Relaxed structures from a DFT study of interstitial H near the interface of amorphous HfO2 on amorphous In3GaZn2O8

They can include metastable forms and reference structures, such as a clean host or a free molecule. Learned potentials proposed many of the starting structures, and made any amorphous part.

A periodic cell (Ga10HHf40In30O160Zn20, charge -1), relaxed in r2SCAN:
261
Lattice="11 0 0 0 11 0 0 0 26.6804" pbc="T T T"
O 7.873 0.87 0.012
In 1.808 9.207 0.124
O 4.295 5.623 0.294
O 4.944 0.027 0.592
Ga 0.91 4.086 0.703
In 9.586 1.891 0.884
O 10.55 5.386 0.905
O 3.516 8.188 0.858
Zn 5.011 1.939 1.022
O 0.538 7.703 0.998
O 6.994 5.337 1.452
Zn 6.953 7.444 1.451
O 7.37 9.584 1.46
O 8.925 7.361 1.575
In 9.634 9.426 1.739
O 0.733 10.136 1.823
O 0.588 2.611 1.884
In 1.853 0.927 1.972
O 1.963 5.007 2.006
In 4.833 9.5 2.023
Zn 7.185 0.422 2.108
In 3.682 6.436 2.114
In 8.901 5.273 2.297
O 9.221 0.42 2.433
O 3.554 2.158 2.398
Ga 0.749 6.43 2.357
O 6.407 2.286 2.45
Zn 5.945 4.135 2.482
O 9.126 3.202 2.735
O 5.408 7.585 2.781
O 3.106 10.422 2.985
Zn 3.018 3.769 3.311
O 2.111 7.279 3.321
O 4.602 4.991 3.51
O 5.798 10.741 3.526
O 10.521 5.909 3.64
In 1.535 9.199 3.665
Zn 4.246 0.885 3.806
Zn 7.727 2.392 3.914
In 10.986 3.397 3.937
O 10.271 9.095 3.856
O 0.68 1.281 4.231
O 7.904 5.63 4.223
In 9.944 0.129 4.473
In 9.252 7.378 4.634
In 5.783 6.583 4.667
O 1.845 3.904 4.815
O 8.015 0.692 4.937
O 7.297 8.101 4.899
In 6.639 9.956 5.295
O 3.493 1.364 5.471
O 7.043 3.094 5.636
O 9.8 3.654 5.622
O 3.85 6.915 5.694
O 1.837 9.281 5.738
Ga 8.097 4.641 5.824
In 1.528 1.203 6.198
In 2.598 5.276 6.191
O 4.736 9.72 6.32
O 6.318 5.498 6.357
O 10.659 0.057 6.497
O 9.9 7.937 6.532
Ga 3.343 8.477 6.515
Zn 5.488 3.601 6.839
Ga 4.243 0.424 6.88
In 7.619 1.44 6.933
Zn 0.312 9.187 6.954
O 7.442 10.368 7.196
O 5.553 1.587 7.398
O 8.812 5.312 7.431
O 3.809 4.236 7.479
O 1.01 5.539 7.464
In 10.569 3.986 7.651
O 2.718 0.321 7.885
O 0.841 2.266 7.919
Ga 9.129 7.057 7.911
O 9.065 2.328 8.072
Zn 6.353 6.057 8.165
O 2.828 8.106 8.26
In 10.307 0.585 8.546
O 7.519 7.555 8.73
O 6.314 4.082 8.794
O 0.48 9.765 8.852
Zn 1.454 6.733 8.961
In 7.002 9.675 9.076
O 10.387 7.023 9.273
Zn 5.394 1.331 9.403
Zn 2.118 1.943 9.354
In 4.283 4.47 9.528
In 2.627 9.812 9.505
O 4.958 10.399 9.582
O 7.262 1.214 9.7
In 8.001 3.352 9.739
O 9.031 10.027 9.719
O 10.028 4.235 9.792
O 5.245 6.432 9.817
O 3.965 2.456 9.9
O 2.623 5.641 10.232
Ga 10.488 8.796 10.245
O 10.409 1.197 10.515
O 2.293 0.459 10.75
O 1.301 8.014 10.711
Ga 9.773 5.902 10.76
In 6.977 7.057 10.992
In 3.728 7.192 11.114
In 8.502 0.555 11.237
O 1.626 2.962 11.195
O 7.976 5.25 11.154
O 6.622 9.092 11.155
O 9.13 7.653 11.324
In 10.582 3.023 11.603
O 3.532 9.163 11.565
Ga 5.131 10.138 11.553
Zn 0.734 0.378 11.845
O 8.474 2.684 11.767
In 3.535 1.925 11.951
O 4.021 4.071 12.13
In 2.002 4.789 12.117
O 10.767 9.689 12.079
O 5.411 0.893 12.241
O 10.837 5.24 12.169
O 5.373 6.769 12.544
In 1.304 8.332 12.791
Zn 7.995 4.199 12.886
O 8.024 10.694 13.027
In 9.082 8.785 13.097
O 10.815 1.497 13.172
O 2.588 6.598 13.161
Ga 4.931 5.126 13.292
O 2.607 1.031 13.626
O 5.177 9.863 13.683
O 6.365 4.139 13.824
O 10.655 7.495 13.863
O 1.166 3.92 13.967
Zn 5.825 8.051 14.002
O 7.681 7.695 14.09
Hf 6.342 0.405 14.231
O 9.145 4.551 14.403
Hf 10.898 5.571 14.351
Zn 3.346 10.376 14.376
Zn 9.773 0.69 14.675
Hf 1.157 2.028 14.748
O 2.219 8.778 14.658
O 4.276 5.304 15.039
O 5.161 1.933 15.102
O 8.09 0.323 15.403
Hf 3.098 7.019 15.378
O 0.493 10.973 15.419
Zn 8.18 6.699 15.605
O 10.361 2.399 15.685
O 4.868 8.001 15.691
Hf 5.781 3.895 15.788
O 1.389 5.974 15.769
O 5.828 10.753 16.194
O 2.413 2.447 16.309
O 7.463 2.744 16.327
O 9.896 5.897 16.263
O 3.103 10.715 16.348
Hf 9.19 3.838 16.437
O 6.91 5.409 16.463
Hf 1.315 9.732 16.741
Hf 4.331 1.2 16.85
O 7.614 7.907 17.094
Hf 7.809 0.866 17.308
O 2.488 7.88 17.268
O 10.765 8.25 17.339
Hf 5.815 8.927 17.261
O 4.719 3.457 17.451
O 0.041 4.035 17.644
Hf 0.502 6.331 17.602
O 9.514 10.637 17.748
Hf 1.952 3.278 18.043
O 5.936 1.312 18.295
O 8.505 4.541 18.269
O 9.14 1.984 18.392
O 5.253 7.257 18.363
Hf 9.046 8.752 18.364
O 2.066 5.292 18.481
Hf 6.988 5.943 18.47
O 7.222 10.049 18.481
O 1.318 10.565 18.549
O 3.349 1.804 18.654
O 4.581 9.796 18.676
O 0.823 2.021 19.174
Hf 3.57 8.12 19.263
Hf 10.324 0.438 19.485
Hf 5.085 2.953 19.497
Hf 9.94 3.608 19.496
O 10.627 5.84 19.517
O 8.274 7.116 19.494
O 5.944 4.798 19.729
O 1.658 7.574 19.888
O 10.212 9.207 19.949
Hf 6.377 0.099 20.141
Hf 2.523 0.567 20.065
O 3.378 4.268 20.308
O 6.841 2.183 20.451
Hf 1.526 5.547 20.538
O 4.552 1.11 20.734
O 2.941 9.661 20.702
O 8.664 4.47 20.827
O 8.268 10.821 20.798
O 9.846 1.949 20.855
O 0.444 3.946 21.038
O 4.305 7.327 20.998
O 0.699 0.078 21.06
Hf 9.282 6.355 21.225
Hf 0.814 8.959 21.259
H 5.176 3.379 21.482
O 2.357 1.924 21.652
Hf 4.442 5.288 21.72
O 6.025 9.793 21.676
O 0.133 6.928 21.934
Hf 7.284 3.469 21.955
O 7.977 7.668 22.029
Hf 0.408 2.1 22.104
O 2.485 5.844 22.283
O 6.38 5.254 22.417
Hf 4.19 9.007 22.468
Hf 8.096 9.616 22.47
Hf 4.148 1.964 22.707
O 10.164 9.416 22.721
O 2.124 8.547 22.835
O 8.871 5.527 23.124
O 4.05 10.919 23.202
O 6.135 2.187 23.258
O 4.004 4.009 23.339
O 8.623 2.822 23.369
O 5.143 7.705 23.648
O 0.646 0.656 23.723
Hf 1.424 6.859 23.741
O 0.334 3.229 23.776
Hf 7.203 6.673 23.845
O 8.559 0.044 24.14
O 7.595 8.664 24.288
O 3.25 1.872 24.588
Hf 9.644 4.259 24.577
Hf 10.427 10.251 24.599
Hf 7.419 1.734 24.787
O 10.995 5.893 24.878
O 2.896 6.209 24.893
O 6.079 0.085 24.97
O 5.749 5.67 24.996
O 0.542 8.482 25.128
O 3.48 9.178 25.215
Hf 4.065 0.074 25.326
Hf 1.145 1.901 25.288
Hf 3.945 4.25 25.374
O 8.431 6.152 25.537
Hf 4.466 7.336 25.672
O 8.158 3.409 25.77
Hf 7.313 9.816 26.023
O 10.745 0.607 26.127
O 5.391 3.016 26.146
O 10.669 3.162 26.185
O 2.224 3.556 26.197
O 9.345 9.18 26.235
Zn 6.812 4.701 26.323
Hf 10.097 7.11 26.295
O 2.301 0.409 26.521
O 6.128 8.183 26.457

A periodic cell (Ga10HHf40In30O160Zn20, charge +1), relaxed in r2SCAN:
261
Lattice="11 0 0 0 11 0 0 0 26.6804" pbc="T T T"
O 4.272 5.725 0.296
In 1.701 9.255 0.282
O 5.03 0.008 0.558
Ga 0.825 4.086 0.742
O 3.465 8.259 0.736
O 10.475 5.381 0.895
In 9.603 1.839 0.967
Zn 5.032 1.894 1.099
O 0.396 7.765 1.112
O 6.971 5.31 1.416
Zn 6.891 7.41 1.427
O 7.377 9.634 1.466
O 8.839 7.339 1.577
In 9.592 9.383 1.805
O 0.557 2.618 1.907
O 0.678 10.198 1.918
O 1.918 5.046 1.987
In 4.829 9.512 2.015
In 1.835 0.953 2.06
In 3.642 6.482 2.116
Zn 7.195 0.409 2.264
In 8.855 5.258 2.334
O 3.543 2.157 2.43
Ga 0.715 6.452 2.41
O 9.206 0.394 2.48
O 6.407 2.271 2.508
Zn 5.929 4.118 2.475
O 5.364 7.6 2.748
O 9.115 3.193 2.758
O 3.102 10.408 2.97
Zn 3.013 3.793 3.315
O 2.102 7.333 3.289
O 4.586 5.014 3.467
O 5.776 10.716 3.552
O 10.484 5.909 3.658
In 1.513 9.232 3.729
Zn 4.24 0.87 3.843
O 10.243 9.077 3.893
Zn 7.729 2.425 3.977
In 10.971 3.4 3.982
O 0.683 1.271 4.237
O 7.866 5.615 4.232
In 9.931 0.123 4.519
In 5.755 6.582 4.668
In 9.219 7.365 4.683
O 1.836 3.938 4.801
O 7.264 8.102 4.849
O 7.996 0.692 4.954
In 6.633 9.947 5.336
O 3.485 1.364 5.488
O 9.771 3.651 5.637
O 7.03 3.096 5.682
O 3.826 6.915 5.669
O 1.837 9.282 5.774
Ga 8.066 4.649 5.859
In 1.528 1.187 6.222
In 2.599 5.268 6.223
O 4.731 9.717 6.326
O 6.305 5.516 6.367
O 10.663 0.051 6.51
Ga 3.352 8.467 6.535
O 9.879 7.947 6.555
Ga 4.241 0.419 6.899
Zn 5.481 3.591 6.876
In 7.616 1.435 6.976
Zn 0.305 9.175 6.982
O 7.459 10.356 7.212
O 5.552 1.573 7.414
O 8.813 5.321 7.441
O 3.81 4.239 7.507
O 0.997 5.548 7.462
In 10.568 3.988 7.663
O 2.714 0.31 7.891
O 0.848 2.273 7.917
Ga 9.139 7.057 7.945
O 9.075 2.334 8.085
Zn 6.355 6.068 8.177
O 2.853 8.092 8.276
In 10.313 0.586 8.557
O 6.328 4.086 8.799
O 7.531 7.558 8.754
O 0.492 9.766 8.857
Zn 1.465 6.728 8.968
In 7.022 9.677 9.099
Zn 2.131 1.946 9.348
O 10.414 7.03 9.284
Zn 5.408 1.309 9.422
In 2.63 9.807 9.512
In 4.309 4.465 9.561
O 4.96 10.375 9.594
O 7.279 1.206 9.694
O 9.051 10.033 9.73
In 8.011 3.367 9.753
O 10.044 4.251 9.795
O 5.271 6.433 9.826
O 3.984 2.446 9.885
O 2.644 5.654 10.233
Ga 10.511 8.804 10.254
O 10.435 1.206 10.513
O 2.316 0.46 10.736
O 1.346 8.026 10.704
Ga 9.806 5.915 10.78
In 7.009 7.068 11.002
In 3.754 7.216 11.081
In 8.528 0.571 11.239
O 1.657 2.968 11.191
O 8.008 5.265 11.166
O 6.644 9.098 11.173
O 9.169 7.666 11.334
In 10.608 3.039 11.577
O 3.54 9.163 11.625
Ga 5.146 10.13 11.562
Zn 0.765 0.392 11.839
O 8.498 2.696 11.765
In 3.564 1.926 11.929
O 4.061 4.082 12.085
In 2.035 4.799 12.106
O 10.814 9.699 12.075
O 5.439 0.889 12.227
O 10.874 5.248 12.181
O 5.387 6.78 12.538
In 1.358 8.36 12.786
Zn 8.075 4.224 12.898
O 8.08 10.71 13.036
In 9.14 8.806 13.098
O 10.828 1.519 13.151
Ga 4.99 5.115 13.249
O 2.574 6.593 13.214
O 2.622 1.006 13.576
O 5.219 9.859 13.691
O 6.412 4.109 13.778
O 10.721 7.521 13.883
O 1.243 3.942 13.966
Zn 5.874 8.047 13.99
O 7.73 7.723 14.079
Hf 6.378 0.421 14.198
Zn 3.385 10.37 14.32
O 9.216 4.616 14.414
Hf 10.998 5.608 14.378
Zn 9.79 0.726 14.659
Hf 1.19 2.045 14.682
O 2.247 8.778 14.69
O 4.338 5.306 14.998
O 5.221 1.935 15.068
Hf 3.152 6.994 15.345
O 8.098 0.438 15.39
O 0.49 10.954 15.382
Zn 8.321 6.73 15.554
O 10.438 2.436 15.669
Hf 5.848 3.906 15.741
O 4.91 7.985 15.69
O 1.508 5.923 15.851
O 2.461 2.384 16.233
O 5.881 10.783 16.195
O 10.023 5.969 16.266
O 3.13 10.726 16.284
O 7.504 2.814 16.377
Hf 9.273 3.881 16.424
O 6.981 5.463 16.359
Hf 1.374 9.751 16.66
Hf 4.353 1.211 16.812
O 7.649 7.953 17.059
Hf 5.822 8.955 17.21
Hf 7.819 0.921 17.304
O 4.671 3.384 17.303
O 2.522 7.847 17.31
O 10.816 8.308 17.385
O 0.158 4.119 17.609
Hf 0.667 6.441 17.663
O 9.503 10.697 17.661
Hf 2.036 3.334 17.911
O 8.639 4.663 18.219
O 5.982 1.291 18.323
O 9.254 2.087 18.267
Hf 7.102 6.039 18.316
Hf 9.057 8.824 18.337
O 5.314 7.42 18.455
O 4.503 9.936 18.549
O 7.242 10.043 18.54
O 1.309 10.68 18.482
O 3.391 1.877 18.655
O 2.221 5.221 18.715
O 0.931 2.144 19.137
Hf 10.501 0.579 19.236
O 5.94 4.813 19.216
Hf 5.256 2.967 19.356
Hf 10.053 3.688 19.44
Hf 3.605 8.183 19.357
O 10.699 5.881 19.517
O 8.366 7.202 19.49
O 1.501 7.728 19.764
O 10.02 9.514 20.008
Hf 5.938 10.737 20.049
Hf 2.516 0.696 20.072
H 4.242 4.848 20.186
O 6.764 2.556 20.565
Hf 1.544 5.768 20.639
O 4.551 1.141 20.75
O 9.85 1.952 20.72
O 8.713 4.513 20.737
O 2.745 9.736 20.738
O 3.997 4.098 20.775
O 3.671 6.716 20.776
O 0.674 0.208 21.016
O 0.49 4.001 21.043
O 5.133 9.123 20.959
Hf 9.294 6.36 21.134
Hf 0.717 9.093 21.189
O 7.383 10.732 21.378
O 2.351 1.979 21.71
O 0.088 6.994 21.898
Hf 0.348 2.161 22.081
Hf 7.481 3.562 22.052
O 8.034 7.624 22.094
O 6.314 5.234 22.338
Hf 4.326 5.672 22.439
O 2.201 5.645 22.542
Hf 3.903 9.161 22.583
Hf 8.232 9.551 22.64
Hf 4.156 2.047 22.722
O 1.966 8.575 22.818
O 10.239 9.419 22.794
O 8.769 5.342 23.095
O 4.191 0.033 23.154
O 6.173 2.374 23.271
O 8.878 2.622 23.305
O 4.87 7.471 23.328
O 4.005 3.984 23.524
O 0.633 0.673 23.74
O 0.427 3.246 23.821
Hf 7.227 6.628 23.806
Hf 1.287 6.897 23.814
O 7.314 8.678 24.247
O 8.616 10.933 24.251
O 3.238 1.826 24.602
Hf 9.711 4.185 24.552
Hf 7.511 1.704 24.699
Hf 10.507 10.257 24.695
O 6.114 0.183 24.947
O 5.678 5.743 24.935
O 10.887 5.915 24.895
O 2.842 6.285 24.916
O 3.691 9.202 24.892
O 0.578 8.503 25.24
Hf 4.109 0.095 25.343
Hf 1.159 1.888 25.297
O 8.034 3.507 25.521
Hf 3.862 4.28 25.544
O 8.342 6.296 25.5
Hf 4.446 7.39 25.641
Hf 7.291 9.881 26.067
O 10.826 0.568 26.208
O 10.588 3.114 26.197
O 9.291 9.157 26.228
O 5.28 3.134 26.337
O 2.155 3.536 26.259
Zn 6.742 4.707 26.289
Hf 9.998 7.109 26.363
O 2.359 0.321 26.544
O 6.067 8.246 26.492
O 7.919 0.951 26.651

A periodic cell (Ga10HHf40In30O160Zn20, net moment 1 μB), relaxed in r2SCAN:
261
Lattice="11 0 0 0 11 0 0 0 26.6804" pbc="T T T"
O 4.334 5.712 0.308
In 1.732 9.25 0.296
O 5.077 10.966 0.502
Ga 0.84 4.064 0.741
O 3.487 8.239 0.706
O 10.501 5.365 0.878
In 9.638 1.807 0.968
Zn 5.063 1.841 1.083
O 0.416 7.753 1.119
O 6.997 5.258 1.409
Zn 6.903 7.353 1.423
O 8.854 7.316 1.546
O 7.431 9.641 1.47
In 9.63 9.356 1.814
O 0.562 2.6 1.893
O 0.714 10.181 1.923
O 1.938 5.017 1.996
In 4.854 9.483 1.979
In 1.837 0.944 2.122
In 3.669 6.464 2.103
In 8.881 5.246 2.323
Zn 7.243 0.364 2.358
O 3.561 2.141 2.409
Ga 0.748 6.439 2.413
O 9.251 0.374 2.482
O 6.409 2.22 2.518
Zn 5.943 4.081 2.486
O 9.126 3.179 2.746
O 5.393 7.577 2.746
O 3.137 10.383 2.97
Zn 3.031 3.767 3.338
O 2.141 7.31 3.293
O 4.597 4.993 3.471
O 5.798 10.654 3.562
O 10.519 5.87 3.657
Zn 4.301 0.863 3.807
In 1.572 9.207 3.786
O 10.29 9.048 3.899
Zn 7.76 2.41 3.967
In 10.969 3.421 3.976
O 0.712 1.282 4.218
O 7.886 5.606 4.214
In 9.979 0.101 4.534
In 5.766 6.563 4.667
In 9.249 7.348 4.699
O 8.027 0.664 4.94
O 1.855 3.852 4.856
O 7.282 8.064 4.9
O 3.535 1.38 5.443
In 6.658 9.916 5.365
O 7.043 3.076 5.659
O 9.778 3.663 5.65
O 3.87 6.883 5.749
Ga 8.069 4.641 5.841
O 1.886 9.153 5.847
In 1.564 1.376 6.197
In 2.609 5.245 6.238
O 6.303 5.465 6.351
O 4.756 9.707 6.383
O 10.743 0.105 6.522
O 9.885 8.004 6.562
Ga 3.415 8.425 6.632
Ga 4.255 0.434 6.861
Zn 5.481 3.571 6.856
In 7.638 1.435 6.952
Zn 0.324 9.218 6.986
O 7.497 10.364 7.23
O 5.573 1.565 7.42
O 8.795 5.375 7.419
O 0.989 5.587 7.446
O 3.797 4.177 7.514
In 10.538 4.033 7.677
O 2.716 0.401 7.841
O 0.85 2.354 7.935
Ga 9.116 7.119 7.935
O 9.068 2.34 8.1
Zn 6.442 6.04 8.148
O 2.982 8.102 8.449
In 10.339 0.61 8.562
O 6.35 4.057 8.788
O 7.518 7.598 8.755
O 0.533 9.77 8.885
Zn 1.381 6.704 8.987
In 7.038 9.726 9.126
O 10.373 7.048 9.284
Zn 5.41 1.324 9.42
Zn 2.106 2.076 9.384
In 2.644 9.981 9.449
In 4.344 4.456 9.553
O 4.913 10.401 9.614
O 7.274 1.159 9.732
O 9.085 10.046 9.746
In 8.012 3.347 9.771
O 10.021 4.277 9.805
O 5.321 6.404 9.755
O 3.993 2.457 9.912
O 2.666 5.649 10.181
Ga 10.52 8.805 10.276
O 10.443 1.249 10.515
In 3.724 7.396 10.622
O 2.294 0.542 10.743
O 1.287 7.907 10.744
Ga 9.771 5.939 10.792
In 6.973 7.087 11.031
O 1.645 3.033 11.19
O 7.976 5.284 11.175
O 6.592 9.116 11.163
In 8.563 0.578 11.267
O 9.138 7.687 11.344
In 10.605 3.079 11.615
O 3.472 9.169 11.61
Ga 5.095 10.146 11.584
Zn 0.753 0.4 11.849
O 8.491 2.709 11.785
In 3.549 1.967 11.956
O 4.035 4.102 12.099
In 2.038 4.878 12.074
O 10.825 9.7 12.074
O 5.41 0.909 12.248
O 10.859 5.279 12.179
O 5.249 6.837 12.466
In 1.372 8.358 12.791
Zn 8.076 4.259 12.909
O 8.062 10.704 13.048
In 9.123 8.806 13.117
O 10.789 1.513 13.152
Ga 4.979 5.175 13.212
O 2.251 6.502 13.449
O 2.585 1.003 13.57
O 5.178 9.872 13.681
O 6.399 4.178 13.769
O 1.207 3.921 13.938
O 10.684 7.583 13.932
Zn 5.803 8.04 13.949
O 7.665 7.695 14.031
Hf 6.345 0.435 14.198
Zn 3.363 10.388 14.348
O 9.246 4.656 14.397
Hf 0.063 5.666 14.378
Zn 9.756 0.727 14.677
Hf 1.159 2.061 14.667
O 2.233 8.792 14.725
O 4.319 5.333 14.973
O 5.199 1.965 15.066
O 8.055 0.456 15.396
Hf 3.104 6.969 15.38
O 0.447 10.943 15.383
Zn 8.294 6.739 15.528
O 10.411 2.432 15.672
Hf 5.812 3.937 15.728
O 4.867 7.997 15.671
O 1.513 5.842 15.955
O 2.455 2.408 16.202
O 5.83 10.802 16.184
O 7.479 2.842 16.349
O 10.015 6.007 16.257
O 3.093 10.766 16.304
Hf 9.254 3.908 16.382
O 6.94 5.488 16.364
Hf 1.353 9.747 16.631
Hf 4.327 1.26 16.82
O 7.626 7.977 17.033
Hf 5.788 8.96 17.183
Hf 7.758 0.954 17.307
O 4.657 3.438 17.32
O 2.492 7.838 17.327
O 10.788 8.328 17.387
O 0.097 4.127 17.592
Hf 0.614 6.453 17.687
O 9.456 10.712 17.652
Hf 1.975 3.346 17.874
O 8.607 4.671 18.186
O 5.916 1.316 18.321
O 9.203 2.092 18.253
Hf 7.066 6.041 18.329
Hf 9.015 8.838 18.323
O 5.29 7.413 18.419
O 4.46 9.922 18.533
O 7.2 10.057 18.527
O 1.286 10.682 18.475
O 3.325 1.926 18.666
O 2.164 5.168 18.758
O 0.853 2.15 19.096
Hf 10.449 0.585 19.216
O 5.944 4.854 19.341
Hf 3.57 8.15 19.332
Hf 5.194 3.043 19.419
Hf 10.021 3.685 19.402
O 10.659 5.857 19.516
O 8.348 7.207 19.477
O 1.439 7.714 19.742
Hf 2.459 0.633 20.005
O 9.999 9.533 19.995
Hf 5.875 10.72 20.035
O 6.74 2.478 20.548
Hf 1.501 5.784 20.648
O 4.447 1.035 20.727
O 9.724 1.931 20.687
O 8.673 4.51 20.686
O 3.594 6.604 20.657
O 2.69 9.704 20.711
O 5.077 9.055 20.908
O 0.649 0.242 21.023
O 4.156 3.68 21.107
O 0.437 3.959 21.061
Hf 9.284 6.341 21.13
Hf 0.681 9.081 21.191
H 2.413 2.971 21.331
O 7.298 10.668 21.407
O 2.234 2.079 21.69
O 0.086 6.98 21.887
Hf 7.534 3.487 21.995
O 8.023 7.596 22.085
Hf 0.096 2.12 22.153
Hf 4.388 5.502 22.198
O 6.399 5.161 22.37
O 2.25 5.607 22.53
Hf 3.909 9.116 22.577
Hf 4.274 2.116 22.686
Hf 8.197 9.513 22.656
O 1.962 8.558 22.806
O 10.223 9.397 22.781
O 4.181 0.031 23.099
O 8.851 5.318 23.051
O 9.018 2.563 23.224
O 4.802 7.34 23.244
O 6.234 2.332 23.252
O 4.077 4.034 23.6
O 0.59 0.678 23.707
O 0.469 3.263 23.825
Hf 7.264 6.562 23.801
Hf 1.363 6.863 23.826
O 8.636 10.896 24.23
O 7.272 8.63 24.253
O 3.25 1.832 24.535
Hf 9.761 4.212 24.552
Hf 7.575 1.65 24.684
Hf 10.521 10.216 24.7
O 3.788 9.176 24.825
O 6.147 0.181 24.912
O 10.947 5.903 24.893
O 5.769 5.774 24.994
O 2.82 6.283 25.024
O 0.603 8.487 25.239
Hf 4.128 0.093 25.271
Hf 1.192 1.871 25.276
O 8.031 3.505 25.393
O 8.431 6.239 25.458
Hf 3.868 4.283 25.579
Hf 4.497 7.359 25.596
Hf 7.28 9.868 26.09
O 10.854 0.537 26.188
O 10.591 3.089 26.181
O 9.291 9.131 26.197
O 5.292 3.113 26.341
O 2.167 3.501 26.263
Zn 6.755 4.63 26.297
Hf 10.039 7.102 26.353
O 2.39 0.289 26.466
O 6.065 8.252 26.545
O 7.957 0.954 26.61
